Relaxed crystal structures

Ag2CdSiSe3S (Pmn21), relaxed in r2SCAN:
{"group": "Pmn2_1", "cell": {"a": 8.013, "b": 7.3, "c": 6.79}, "sites": [["Cd", "2a", 0, 0.1335, 0.003], ["Ag", "4b", 0.2562, 0.3167, 0.4848], ["Si", "2a", 0, 0.8244, 0.4883], ["Se", "2a", 0, 0.1152, 0.6096], ["S", "2a", 0, 0.8236, 0.1738], ["Se", "4b", 0.2297, 0.6677, 0.5994]]}
